Relaxed structures from a DFT study of the bcc Mo(110) / C11b Re2Al(103) junction

They can include metastable forms and reference structures, such as a clean host or a free molecule. Learned potentials proposed many of the starting structures, and made any amorphous part.

The stack (10 Al, 30 Mo and 20 Re atoms), relaxed in r2SCAN under constraints:
60
Lattice="6.1349 0 0 1.5337 6.6174 0 0 0 33" pbc="T T F"
Mo 1.534 0 6.5
Mo 4.601 0 6.5
Mo 3.067 2.206 6.5
Mo 6.135 2.206 6.5
Mo 1.534 4.412 6.5
Mo 4.601 4.412 6.5
Mo 0 0 8.762
Mo 3.067 0 8.762
Mo 1.534 2.206 8.762
Mo 4.601 2.206 8.762
Mo 3.067 4.412 8.762
Mo 6.135 4.412 8.762
Mo 1.533 0.002 11.031
Mo 4.601 0.002 11.031
Mo 3.067 2.209 11.023
Mo 6.135 2.209 11.023
Mo 1.533 4.406 11.025
Mo 4.601 4.406 11.025
Mo 1.533 2.202 13.287
Mo 4.6 2.202 13.287
Mo 3.068 4.426 13.292
Mo 6.135 4.426 13.292
Mo 1.534 6.608 13.271
Mo 4.601 6.608 13.271
Mo 3.066 2.209 15.507
Mo 6.134 2.209 15.507
Mo 1.532 0.025 15.58
Mo 4.6 0.025 15.58
Mo 1.534 4.379 15.55
Mo 4.602 4.379 15.55
Re 1.533 6.598 17.728
Re 4.6 6.598 17.728
Al 1.533 2.202 17.753
Al 4.6 2.202 17.753
Re 3.066 4.465 17.782
Re 6.133 4.465 17.782
Al 1.533 0.136 19.894
Al 4.6 0.136 19.894
Re 3.066 2.369 19.919
Re 6.134 2.369 19.919
Re 1.532 4.513 19.9
Re 4.6 4.513 19.9
Re 1.533 2.435 22.042
Re 4.6 2.435 22.042
Re 3.067 0.286 22.063
Re 6.134 0.286 22.063
Al 3.066 4.673 22.05
Al 6.134 4.673 22.05
Re 1.533 0.356 24.185
Re 4.601 0.356 24.185
Al 3.067 2.59 24.2
Al 6.134 2.59 24.2
Re 1.533 4.823 24.215
Re 4.601 4.823 24.215
Al 3.067 0.517 26.35
Al 6.134 0.517 26.35
Re 3.067 4.901 26.335
Re 6.134 4.901 26.335
Re 1.533 2.75 26.365
Re 4.601 2.75 26.365

One of the parted halves (30 Mo atoms), relaxed in r2SCAN with the first 12 atoms held:
30
Lattice="6.1349 0 0 1.5337 6.6174 0 0 0 33" pbc="T T F"
Mo 1.534 0 6.5
Mo 4.601 0 6.5
Mo 3.067 2.206 6.5
Mo 6.135 2.206 6.5
Mo 1.534 4.412 6.5
Mo 4.601 4.412 6.5
Mo 0 0 8.762
Mo 3.067 0 8.762
Mo 1.534 2.206 8.762
Mo 4.601 2.206 8.762
Mo 3.067 4.412 8.762
Mo 6.135 4.412 8.762
Mo 1.534 0 11.022
Mo 4.601 0 11.022
Mo 3.067 2.206 11.022
Mo 6.135 2.206 11.022
Mo 1.533 4.412 11.022
Mo 4.601 4.411 11.022
Mo 0 0 13.287
Mo 1.533 2.205 13.287
Mo 4.601 2.205 13.287
Mo 3.067 4.412 13.287
Mo 6.135 4.412 13.287
Mo 4.601 6.617 13.287
Mo 1.533 0.001 15.464
Mo 3.067 2.203 15.461
Mo 6.134 2.205 15.461
Mo 1.534 4.41 15.461
Mo 4.6 4.414 15.461
Mo 6.135 6.615 15.464

One of the parted halves (10 Al and 20 Re atoms), relaxed in r2SCAN with the first 12 atoms held:
30
Lattice="6.1349 0 0 1.5337 6.6174 0 0 0 33" pbc="T T F"
Re 1.533 0.356 24.185
Re 4.601 0.356 24.185
Al 3.067 2.59 24.2
Al 6.134 2.59 24.2
Re 1.533 4.823 24.215
Re 4.601 4.823 24.215
Al 3.067 0.517 26.35
Al 6.134 0.517 26.35
Re 3.067 4.901 26.335
Re 6.134 4.901 26.335
Re 1.533 2.75 26.365
Re 4.601 2.75 26.365
Al 1.532 2.178 17.651
Al 4.599 2.178 17.65
Re 3.065 4.472 17.807
Re 6.133 4.471 17.807
Re 1.531 6.52 17.818
Re 4.6 6.52 17.818
Re 1.531 4.486 19.85
Re 4.599 4.486 19.85
Al 1.532 0.145 19.9
Al 4.6 0.145 19.9
Re 3.066 2.363 19.938
Re 6.133 2.363 19.938
Re 1.532 2.43 22.047
Re 4.6 2.43 22.047
Al 3.066 4.664 22.043
Al 6.134 4.664 22.043
Re 3.067 0.274 22.062
Re 6.134 0.274 22.062
